Relaxed structures from a DFT study of these cases:
- Cl in place of one Mo atom 0.6 Å below the Si-terminated Mo3Si(110) surface
- Cl in place of one Mo atom 1.5 Å below the Si-terminated Mo3Si(110) surface
- Cl in place of one Mo atom 2.4 Å below the Si-terminated Mo3Si(110) surface
- Cl in place of one Mo atom 4.1 Å below the Si-terminated Mo3Si(110) surface

They can include metastable forms, forms that only their symmetry keeps from distorting, and reference structures, such as a clean host or a free molecule. Many lattices were held, and may come from another functional. Learned potentials proposed many of the starting structures, and made any amorphous part.

A slab (1 Cl, 35 Mo and 16 Si atoms), relaxed in rev-vdW-DF2 with the first 16 atoms held:
52
Lattice="8.4742 0 0 -2.8247 7.9895 0 0 0 23.9" pbc="T T F"
Si 0 0 5.5
Si 4.237 0 5.5
Si -1.412 3.995 5.5
Si 2.825 3.995 5.5
Mo 6.356 1.498 6.365
Mo 0.706 2.497 6.365
Mo 0.706 5.493 6.365
Mo 3.531 6.491 6.365
Mo 2.119 0 7.23
Mo 3.531 1.997 7.23
Mo 4.943 3.995 7.23
Mo -2.119 5.992 7.23
Mo 7.768 0.499 8.095
Mo -0.706 3.495 8.095
Mo 2.119 4.494 8.095
Mo 2.119 7.49 8.095
Si 1.413 2.003 8.928
Si 5.648 1.998 8.949
Si -0.002 5.994 8.926
Si 4.232 5.989 8.928
Mo 3.513 0.516 9.83
Mo 3.553 3.48 9.838
Mo 6.334 4.506 9.83
Mo -2.108 7.482 9.838
Mo -0.698 1.991 10.657
Mo 0.7 4.002 10.658
Mo 2.109 5.996 10.658
Mo 3.54 7.984 10.657
Mo 2.111 1.501 11.551
Mo 4.987 2.466 11.609
Mo 4.938 5.499 11.551
Mo -0.705 6.491 11.551
Si 4.234 0.025 12.404
Si 8.468 0.004 12.439
Si 2.832 3.989 12.395
Si 7.037 3.989 12.404
Mo 0.798 5.427 13.221
Mo 6.465 1.42 13.337
Mo 0.591 2.546 13.253
Mo 3.445 6.583 13.253
Mo 3.517 2.011 14.12
Mo 4.925 4.003 14.121
Mo -2.109 5.973 14.1
Mo -0.685 7.986 14.1
Mo -0.828 3.545 15.046
Mo 2.218 4.424 15.029
Mo 2.03 7.587 15.046
Si 1.314 2.151 15.589
Si 0.171 5.87 15.616
Si 4.059 6.032 15.59
Si 5.692 1.966 15.662
Cl -2.172 7.53 16.179

A slab (1 Cl, 35 Mo and 16 Si atoms), relaxed in rev-vdW-DF2 with the first 16 atoms held:
52
Lattice="8.4742 0 0 -2.8247 7.9895 0 0 0 23.9" pbc="T T F"
Si 0 0 5.5
Si 4.237 0 5.5
Si -1.412 3.995 5.5
Si 2.825 3.995 5.5
Mo 6.356 1.498 6.365
Mo 0.706 2.497 6.365
Mo 0.706 5.493 6.365
Mo 3.531 6.491 6.365
Mo 2.119 0 7.23
Mo 3.531 1.997 7.23
Mo 4.943 3.995 7.23
Mo -2.119 5.992 7.23
Mo 7.768 0.499 8.095
Mo -0.706 3.495 8.095
Mo 2.119 4.494 8.095
Mo 2.119 7.49 8.095
Si 1.413 2.005 8.929
Si 5.648 1.998 8.946
Si 0 5.993 8.928
Si 4.232 5.991 8.928
Mo 3.515 0.514 9.834
Mo 3.555 3.48 9.836
Mo 6.34 4.505 9.836
Mo -2.105 7.484 9.835
Mo 6.358 0.002 10.661
Mo -0.705 1.997 10.662
Mo 0.708 3.996 10.656
Mo 2.117 5.993 10.658
Mo 2.102 1.512 11.54
Mo 4.933 5.507 11.538
Mo -0.697 6.492 11.534
Mo 4.987 2.464 11.611
Si 4.23 0.022 12.407
Si 8.464 0.013 12.425
Si 2.827 4 12.399
Si 7.046 3.989 12.408
Mo 0.782 5.417 13.248
Mo 3.448 6.574 13.247
Mo 0.606 2.551 13.26
Mo 6.483 1.43 13.359
Mo 3.499 2.022 14.103
Mo 4.914 4.013 14.104
Mo -2.08 5.984 14.096
Mo -0.698 7.954 14.097
Mo 2.208 4.436 15.04
Mo 2.043 7.552 15.049
Mo -0.845 3.594 15.075
Si 5.576 1.971 15.62
Si 1.347 2.063 15.589
Si 0.088 5.936 15.641
Si 4.15 6.067 15.595
Cl 6.723 2.774 17.356

A slab (1 Cl, 35 Mo and 16 Si atoms), relaxed in rev-vdW-DF2 with the first 16 atoms held:
52
Lattice="8.4742 0 0 -2.8247 7.9895 0 0 0 23.9" pbc="T T F"
Si 0 0 5.5
Si 4.237 0 5.5
Si -1.412 3.995 5.5
Si 2.825 3.995 5.5
Mo 6.356 1.498 6.365
Mo 0.706 2.497 6.365
Mo 0.706 5.493 6.365
Mo 3.531 6.491 6.365
Mo 2.119 0 7.23
Mo 3.531 1.997 7.23
Mo 4.943 3.995 7.23
Mo -2.119 5.992 7.23
Mo 7.768 0.499 8.095
Mo -0.706 3.495 8.095
Mo 2.119 4.494 8.095
Mo 2.119 7.49 8.095
Si 1.408 2.005 8.937
Si 5.649 2.002 8.938
Si 0.001 5.991 8.931
Si 4.234 5.991 8.93
Mo 3.512 0.512 9.83
Mo 3.543 3.488 9.839
Mo 6.343 4.502 9.829
Mo -2.106 7.485 9.832
Mo 6.352 0 10.657
Mo 7.766 1.998 10.677
Mo 0.707 4.002 10.689
Mo 2.117 5.993 10.667
Mo 2.129 1.511 11.547
Mo 4.941 5.505 11.544
Mo -0.701 6.487 11.536
Mo 4.937 2.477 11.561
Si -2.792 7.959 12.429
Si 4.217 0.034 12.458
Si 2.894 3.991 12.488
Si 6.971 3.992 12.452
Mo 6.442 1.42 13.241
Mo 0.612 2.568 13.23
Mo 0.771 5.45 13.236
Mo 3.454 6.554 13.239
Mo 2.148 0.055 14.075
Mo 6.279 5.875 14.111
Mo 3.638 2.145 14.21
Mo 7.871 0.38 15.04
Mo -0.804 3.564 15.024
Mo 2.115 4.451 15.075
Mo 2.095 7.519 15.075
Si 5.868 1.863 15.647
Si 1.244 1.997 15.587
Si 0.003 6.009 15.597
Si 4.155 6.046 15.597
Cl 3.715 3.076 16.618

A slab (1 Cl, 35 Mo and 16 Si atoms), relaxed in rev-vdW-DF2 with the first 16 atoms held:
52
Lattice="8.4742 0 0 -2.8247 7.9895 0 0 0 23.9" pbc="T T F"
Si 0 0 5.5
Si 4.237 0 5.5
Si -1.412 3.995 5.5
Si 2.825 3.995 5.5
Mo 6.356 1.498 6.365
Mo 0.706 2.497 6.365
Mo 0.706 5.493 6.365
Mo 3.531 6.491 6.365
Mo 2.119 0 7.23
Mo 3.531 1.997 7.23
Mo 4.943 3.995 7.23
Mo -2.119 5.992 7.23
Mo 7.768 0.499 8.095
Mo -0.706 3.495 8.095
Mo 2.119 4.494 8.095
Mo 2.119 7.49 8.095
Si 1.407 2.001 8.933
Si 5.652 1.999 8.932
Si 0.005 5.988 8.93
Si 4.233 5.993 8.933
Mo 3.514 0.512 9.834
Mo 3.546 3.487 9.833
Mo 6.341 4.507 9.828
Mo -2.098 7.482 9.83
Mo 6.354 0 10.664
Mo 7.763 1.996 10.685
Mo 0.711 3.994 10.685
Mo 2.115 5.993 10.67
Mo 2.114 1.512 11.539
Mo 4.944 2.478 11.546
Mo 4.943 5.508 11.545
Mo -0.707 6.486 11.539
Si 4.221 0.022 12.447
Si 6.991 3.985 12.446
Si -2.811 7.97 12.438
Si 2.914 4.008 12.463
Mo 0.638 2.567 13.241
Mo 0.771 5.421 13.245
Mo 3.45 6.574 13.238
Mo 6.418 1.459 13.287
Mo 2.126 0.004 14.062
Mo 3.61 2.098 14.104
Mo 6.296 5.853 14.104
Mo 7.847 0.406 15.018
Mo -0.778 3.627 15.043
Mo 2.163 4.45 15.021
Mo 2.083 7.487 15.107
Si 1.388 2.01 15.597
Si 0.023 6.019 15.61
Si 4.178 6.006 15.607
Si 5.71 1.807 15.687
Cl 6.297 3.306 17.219

A slab (1 Cl, 35 Mo and 16 Si atoms), relaxed in rev-vdW-DF2 with the first 16 atoms held:
52
Lattice="8.4742 0 0 -2.8247 7.9895 0 0 0 23.9" pbc="T T F"
Si 0 0 5.5
Si 4.237 0 5.5
Si -1.412 3.995 5.5
Si 2.825 3.995 5.5
Mo 6.356 1.498 6.365
Mo 0.706 2.497 6.365
Mo 0.706 5.493 6.365
Mo 3.531 6.491 6.365
Mo 2.119 0 7.23
Mo 3.531 1.997 7.23
Mo 4.943 3.995 7.23
Mo -2.119 5.992 7.23
Mo 7.768 0.499 8.095
Mo -0.706 3.495 8.095
Mo 2.119 4.494 8.095
Mo 2.119 7.49 8.095
Si 1.412 2.003 8.929
Si 5.656 2.001 8.934
Si 0 5.986 8.93
Si 4.232 5.988 8.934
Mo 3.516 0.511 9.829
Mo 3.55 3.487 9.832
Mo 6.337 4.502 9.835
Mo -2.104 7.478 9.829
Mo 6.355 0.001 10.657
Mo -0.698 1.992 10.674
Mo 0.707 3.994 10.685
Mo 2.11 5.998 10.672
Mo 2.142 1.509 11.543
Mo 4.96 2.487 11.55
Mo -0.729 6.477 11.544
Mo 4.928 5.503 11.551
Si 4.217 0.03 12.436
Si -2.805 7.958 12.437
Si 2.9 4.022 12.454
Si 6.989 3.973 12.47
Mo 0.664 2.561 13.245
Mo 0.758 5.428 13.244
Mo 6.463 1.429 13.257
Mo 3.422 6.572 13.256
Mo 3.657 2.135 14.085
Mo 6.217 5.852 14.098
Mo -0.706 7.982 14.061
Mo 7.979 0.463 15.063
Mo -0.649 3.453 15.062
Mo 2.093 4.514 15.054
Mo 1.922 7.541 15.071
Si 1.497 2.011 15.614
Cl 4.82 3.972 15.599
Si -0.076 5.958 15.606
Si 5.865 1.702 15.669
Si 4.025 6.324 15.671

A slab (1 Cl, 35 Mo and 16 Si atoms), relaxed in rev-vdW-DF2 with the first 16 atoms held:
52
Lattice="8.4742 0 0 -2.8247 7.9895 0 0 0 23.9" pbc="T T F"
Si 0 0 5.5
Si 4.237 0 5.5
Si -1.412 3.995 5.5
Si 2.825 3.995 5.5
Mo 6.356 1.498 6.365
Mo 0.706 2.497 6.365
Mo 0.706 5.493 6.365
Mo 3.531 6.491 6.365
Mo 2.119 0 7.23
Mo 3.531 1.997 7.23
Mo 4.943 3.995 7.23
Mo -2.119 5.992 7.23
Mo 7.768 0.499 8.095
Mo -0.706 3.495 8.095
Mo 2.119 4.494 8.095
Mo 2.119 7.49 8.095
Si 1.423 2.007 8.934
Si 0.005 5.999 8.928
Si 4.213 5.989 8.934
Si 5.634 2.007 8.95
Mo 3.514 0.516 9.84
Mo 6.322 4.522 9.805
Mo -2.105 7.484 9.806
Mo 3.575 3.458 9.895
Mo 7.756 2.006 10.621
Mo 0.698 4.005 10.641
Mo 6.344 0.009 10.657
Mo 2.094 6.004 10.675
Mo 4.895 5.508 11.537
Mo 2.08 1.505 11.557
Mo -0.715 6.539 11.55
Mo 5.01 2.443 11.657
Si -1.423 4.166 12.297
Si 2.787 3.98 12.389
Si 5.597 7.952 12.371
Si 4.237 0.035 12.456
Mo 0.545 2.578 13.244
Mo 0.76 5.436 13.271
Mo 3.394 6.507 13.294
Cl 6.708 1.854 13.647
Mo 3.395 2.027 14.134
Mo 4.786 4.05 14.123
Mo 6.283 5.963 14.108
Mo -0.773 7.977 14.111
Mo 7.846 0.33 14.945
Mo -0.846 3.589 15.116
Mo 2.085 4.435 15.133
Mo 1.965 7.503 15.083
Si -0.003 5.943 15.649
Si 1.236 2.031 15.658
Si 5.499 1.952 15.732
Si 4.101 6.042 15.701

A slab (1 Cl, 35 Mo and 16 Si atoms), relaxed in rev-vdW-DF2 with the first 16 atoms held:
52
Lattice="8.4742 0 0 -2.8247 7.9895 0 0 0 23.9" pbc="T T F"
Si 0 0 5.5
Si 4.237 0 5.5
Si -1.412 3.995 5.5
Si 2.825 3.995 5.5
Mo 6.356 1.498 6.365
Mo 0.706 2.497 6.365
Mo 0.706 5.493 6.365
Mo 3.531 6.491 6.365
Mo 2.119 0 7.23
Mo 3.531 1.997 7.23
Mo 4.943 3.995 7.23
Mo -2.119 5.992 7.23
Mo 7.768 0.499 8.095
Mo -0.706 3.495 8.095
Mo 2.119 4.494 8.095
Mo 2.119 7.49 8.095
Si 1.419 2.008 8.931
Si 5.63 2.007 8.941
Si 0.007 5.991 8.916
Si 4.222 5.987 8.931
Mo 3.499 0.52 9.839
Mo 6.329 4.519 9.829
Mo -2.095 7.469 9.801
Mo 3.559 3.471 9.883
Mo 7.754 2.009 10.594
Mo 3.502 7.988 10.634
Mo 0.692 4.001 10.658
Mo 2.103 5.993 10.67
Mo 4.894 5.522 11.546
Mo -0.655 6.481 11.523
Mo 2.063 1.521 11.567
Mo 4.984 2.46 11.638
Si -2.668 7.805 12.349
Si 4.201 0.03 12.436
Si 2.795 3.996 12.4
Si -1.45 4.165 12.407
Cl 6.886 1.477 12.948
Mo 0.535 2.63 13.283
Mo 0.778 5.45 13.304
Mo 3.381 6.504 13.298
Mo 2.09 0.021 14.118
Mo 3.413 2.074 14.125
Mo 4.85 4.059 14.123
Mo 6.319 6.003 14.154
Mo 7.761 0.466 14.908
Mo -0.822 3.656 15.107
Mo 1.976 7.534 15.053
Mo 2.15 4.451 15.159
Si 5.695 1.948 15.386
Si 1.224 2.045 15.653
Si 0.039 5.974 15.684
Si 4.122 6.111 15.683

A slab (1 Cl, 35 Mo and 16 Si atoms), relaxed in rev-vdW-DF2 with the first 16 atoms held:
52
Lattice="8.4742 0 0 -2.8247 7.9895 0 0 0 23.9" pbc="T T F"
Si 0 0 5.5
Si 4.237 0 5.5
Si -1.412 3.995 5.5
Si 2.825 3.995 5.5
Mo 6.356 1.498 6.365
Mo 0.706 2.497 6.365
Mo 0.706 5.493 6.365
Mo 3.531 6.491 6.365
Mo 2.119 0 7.23
Mo 3.531 1.997 7.23
Mo 4.943 3.995 7.23
Mo -2.119 5.992 7.23
Mo 7.768 0.499 8.095
Mo -0.706 3.495 8.095
Mo 2.119 4.494 8.095
Mo 2.119 7.49 8.095
Si 1.418 2.011 8.938
Si 5.631 2.009 8.945
Si -0.002 5.997 8.923
Si 4.222 5.988 8.932
Mo 3.507 0.507 9.832
Mo 6.339 4.518 9.817
Mo -2.114 7.49 9.818
Mo 3.578 3.463 9.895
Mo 7.743 2.011 10.646
Mo 6.323 0.016 10.654
Mo 0.696 4.011 10.658
Mo 2.098 5.995 10.659
Mo 2.096 1.499 11.544
Mo 4.931 5.523 11.519
Mo -0.742 6.521 11.547
Mo 5.023 2.436 11.639
Si 4.247 0.054 12.449
Si 8.32 0.11 12.41
Si 2.796 4.009 12.393
Si 7.026 3.972 12.394
Mo 0.72 5.475 13.226
Mo 0.579 2.576 13.258
Mo 3.422 6.553 13.25
Mo 4.921 4.041 13.975
Mo 6.303 6.065 14.046
Mo 2.064 0.059 14.095
Mo 3.425 2.066 14.055
Mo 7.78 0.423 14.896
Mo -0.788 3.609 15.004
Mo 2.114 4.483 15.046
Mo 2.059 7.536 15.064
Si 1.26 2.04 15.645
Si 4.187 5.945 15.626
Si 0.021 6.002 15.613
Si 4.093 3.412 16.303
Cl 6.132 1.097 16.613

A slab (1 Cl, 35 Mo and 16 Si atoms), relaxed in rev-vdW-DF2 with the first 16 atoms held:
52
Lattice="8.4742 0 0 -2.8247 7.9895 0 0 0 23.9" pbc="T T F"
Si 0 0 5.5
Si 4.237 0 5.5
Si -1.412 3.995 5.5
Si 2.825 3.995 5.5
Mo 6.356 1.498 6.365
Mo 0.706 2.497 6.365
Mo 0.706 5.493 6.365
Mo 3.531 6.491 6.365
Mo 2.119 0 7.23
Mo 3.531 1.997 7.23
Mo 4.943 3.995 7.23
Mo -2.119 5.992 7.23
Mo 7.768 0.499 8.095
Mo -0.706 3.495 8.095
Mo 2.119 4.494 8.095
Mo 2.119 7.49 8.095
Si 5.644 1.95 8.835
Si 1.415 2.038 8.943
Si 0.015 6.007 8.93
Si 4.207 5.986 8.939
Mo 3.48 0.551 9.815
Mo 6.351 4.597 9.795
Mo -2.103 7.496 9.824
Mo 3.557 3.473 9.918
Mo 6.369 0.012 10.65
Mo -0.676 1.996 10.651
Mo 0.668 4.046 10.694
Mo 2.094 6.039 10.681
Cl 5.358 3.055 11.39
Mo 2.084 1.572 11.545
Mo 4.914 5.571 11.586
Mo -0.702 6.605 11.565
Si 8.427 0.096 12.431
Si 4.236 0.187 12.386
Si 2.783 4.056 12.463
Si -1.233 4.269 12.608
Mo 6.321 1.596 13.171
Mo 0.607 2.648 13.287
Mo 0.829 5.606 13.316
Mo 3.417 6.657 13.283
Mo 2.095 0.119 14.116
Mo 3.461 2.137 14.183
Mo -2.164 6.138 14.151
Mo 4.846 4.169 14.26
Mo 7.751 0.625 15.028
Mo -0.779 3.678 15.112
Mo 2.141 4.573 15.143
Mo 2.02 7.685 15.086
Si 5.689 2.097 15.594
Si 1.303 2.148 15.671
Si 0.028 6.091 15.679
Si 4.125 6.218 15.685
